Relaxed structures from a DFT study of the aqueous oxidation of the Si-Si bond of SiH2(OH)-SiH(SiH3)2 (a cluster model of silicon) by HO2⁻; 3 further explicit waters, multistep oxidation

They can include metastable forms and fragments. Learned potentials proposed many of the starting structures.

The reactants' complex (17 H, 6 O and 4 Si atoms, charge -1, singlet), relaxed in B3LYP-D4 in a continuum of water:
27
pbc="F F F"
O 1.454 -0.598 -0.209
Si 1.709 0.404 1.033
Si -0.127 1.828 1.456
Si -2.12 0.631 1.763
Si -0.458 3.362 -0.288
O 0.81 -3.035 0.334
O -0.45 -2.856 1.021
O -2.031 -2.441 -1.129
O -0.461 -0.418 -2
O 3.319 -0.912 -2.081
H 1.09 -2.074 0.132
H 2.903 1.283 0.819
H 1.978 -0.334 2.309
H 0.126 2.617 2.701
H -3.224 1.535 2.191
H -1.967 -0.422 2.802
H -2.535 -0.023 0.495
H -1.561 4.315 0.013
H -0.813 2.644 -1.543
H 0.774 4.154 -0.552
H -1.09 -2.755 0.264
H -1.504 -1.686 -1.508
H -1.945 -3.157 -1.776
H 0.268 -0.417 -1.305
H -0.871 0.457 -1.947
H 4.085 -1.307 -1.64
H 2.641 -0.795 -1.355

The products' complex (17 H, 6 O and 4 Si atoms, charge -1, singlet), relaxed in B3LYP-D4 in a continuum of water:
27
pbc="F F F"
O -1.304 0.966 -1.736
Si -2.117 0.607 -0.327
Si 0.21 1.429 -2.214
Si 0.954 3.282 -0.965
Si 1.764 -0.326 -2.015
O 1.418 -2.45 2.013
O -1.295 -0.384 0.618
O -2.193 -1.619 2.821
O 0.77 0.292 2.109
O -0.448 -2.783 -0.08
H 0.801 -2.679 1.283
H -2.38 1.919 0.336
H -3.414 0.038 -0.788
H 0.121 1.819 -3.648
H 1.103 2.912 0.468
H 0.005 4.425 -1.054
H 2.28 3.727 -1.471
H 2.051 -0.637 -0.592
H 3.038 0.088 -2.666
H 1.279 -1.562 -2.684
H 1.299 -1.479 2.105
H -1.889 -1.142 2
H -1.421 -2.136 3.096
H -0.017 0.103 1.512
H 1.354 0.855 1.58
H -0.813 -1.87 0.132
H -1.155 -3.397 0.168

An intermediate (17 H, 6 O and 4 Si atoms, charge -1, singlet), relaxed in B3LYP-D4 in a continuum of water:
27
pbc="F F F"
O -1.433 -0.997 1.208
Si -1.698 -0.083 -0.224
Si -0.285 1.712 -0.887
Si -1.638 3.574 -1.34
Si 0.959 2.292 1.014
O -0.489 -1.146 -1.113
O -0.853 -2.566 -1.22
O -0.037 -3.302 1.303
O 2.191 -1.126 -0.926
O 2.644 -2.542 1.348
H -1.928 -0.654 1.965
H -2.818 -0.531 -1.113
H -2.55 0.96 0.561
H 0.682 1.571 -2.018
H -0.847 4.711 -1.889
H -2.313 4.063 -0.106
H -2.706 3.263 -2.332
H 1.696 3.579 0.867
H 0.051 2.437 2.186
H 1.962 1.245 1.355
H -0.508 -2.941 -0.368
H -0.513 -2.449 1.456
H 0.919 -3.078 1.378
H 2.513 -1.541 -1.74
H 2.564 -2.045 0.492
H 3.237 -3.284 1.155
H 1.198 -1.123 -1.011
